Relaxed surfaces of C3Mn6Sb2 (P42/m)

Miller indices refer to the conventional cell with roughly a = 9.8 Å, c = 3.0 Å. A slab's termination, or an adsorbate's site, needn't be the most stable one. Unless it was free, the lattice is the bulk crystal's, which may come from another functional.

A (211) slab (30 C, 60 Mn and 20 Sb atoms, net moment 169.7 μB), relaxed in r2SCAN with the first 58 atoms held:
110
Lattice="10.3647 0 0 -1.7436 11.4671 0 0 0 29.0394" pbc="T T F"
C 4.198 6.05 11.504
Mn 2.462 4.881 11.573
Sb 3.935 2.36 11.736
Sb 0.23 2.892 11.945
C 7.313 0.762 12.031
C 6.993 3.764 11.994
Mn -0.39 5.575 11.987
C 1.259 6.495 12.031
Mn 2.909 7.416 12.075
C 5.89 9.227 12.069
Sb 2.288 10.099 12.117
Sb -1.417 10.631 12.326
Mn 0.057 8.11 12.489
C 8.685 6.941 12.559
Mn 7.438 5.422 13.003
Mn 7.361 8.324 13.108
Mn 6.31 10.851 13.09
Mn 7.994 2.346 13.166
Mn 5.761 0.621 13.385
Mn 4.65 6.11 13.443
Mn 5.701 3.584 13.461
Mn 4.573 9.013 13.548
C 3.326 7.493 13.992
Mn 1.59 6.324 14.062
Sb 3.064 3.804 14.225
Sb -0.641 4.335 14.434
C 6.442 2.205 14.52
C 6.121 5.207 14.482
Mn 9.102 7.019 14.476
C 0.387 7.939 14.52
Sb 3.16 0.075 14.605
Mn 2.037 8.859 14.564
C 5.018 10.671 14.557
Sb 9.819 0.607 14.815
C 7.813 8.385 15.047
Mn -0.815 9.554 14.977
Mn 6.566 6.865 15.492
Mn 7.182 0.827 15.579
Mn 6.489 9.768 15.597
Mn 7.122 3.79 15.655
Mn 4.889 2.064 15.873
Mn 4.829 5.027 15.949
Mn 3.778 7.554 15.931
Mn 3.701 10.456 16.036
C 2.454 8.936 16.481
Mn 0.718 7.768 16.55
Sb 2.192 5.247 16.713
Sb 8.852 5.779 16.922
C 5.89 0.647 17.046
C 5.57 3.649 17.008
C 5.25 6.65 16.97
Mn 8.231 8.462 16.964
C -0.484 9.382 17.008
Sb 2.288 1.519 17.094
Mn 1.165 10.303 17.052
Sb 8.948 2.051 17.303
C 6.941 9.828 17.536
Mn 8.678 10.997 17.466
Sb 4.407 7.347 7.139
Mn 5.835 9.138 8.548
Mn 7.408 0.756 8.561
Mn 6.359 3.342 8.666
Mn 6.329 6.238 8.717
Sb 4.828 1.089 8.784
C 5.05 4.747 8.974
Mn 3.507 3.504 9.193
Sb 3.069 8.682 9.39
C 7.92 2.362 9.521
Mn 0.45 4.082 9.529
C 2.145 5.006 9.486
Mn 3.744 6.056 9.547
C 6.486 10.792 9.532
C 6.877 7.855 9.658
Sb -0.555 8.943 9.813
Mn 0.937 6.618 10.025
C -0.81 5.481 10.06
Mn 8.313 3.982 10.564
Mn 8.27 6.863 10.616
Mn 7.224 9.455 10.644
Mn 8.841 0.906 10.712
Mn 4.828 10.632 10.898
Mn 6.491 2.117 11.003
Mn 5.57 4.753 10.969
Mn 5.45 7.582 11.111
Mn 5.689 8.296 17.929
Mn 6.392 2.293 18.036
Mn 6.311 5.245 18.142
Mn 5.569 11.125 18.07
Mn 4.042 3.504 18.328
Mn 3.916 6.423 18.396
Mn 2.87 9.015 18.423
Mn 4.57 0.428 18.476
Mn -0.162 9.26 19.014
C 1.585 10.397 18.979
Sb 1.33 6.935 19.227
C 4.263 8.023 19.382
Mn 2.068 0.329 19.51
C 4.963 2.048 19.519
C 4.653 5.086 19.508
Mn 7.396 9.821 19.493
Sb 8.071 7.196 19.649
C -1.37 10.872 19.553
Mn 9.376 0.906 19.847
C 6.09 11.13 20.066
Sb 8.055 3.321 20.255
Mn 4.81 9.64 20.322
Mn 6.524 1.069 20.374
Mn 5.475 3.654 20.478
Mn 5.305 6.74 20.492
Sb 6.732 8.531 21.9
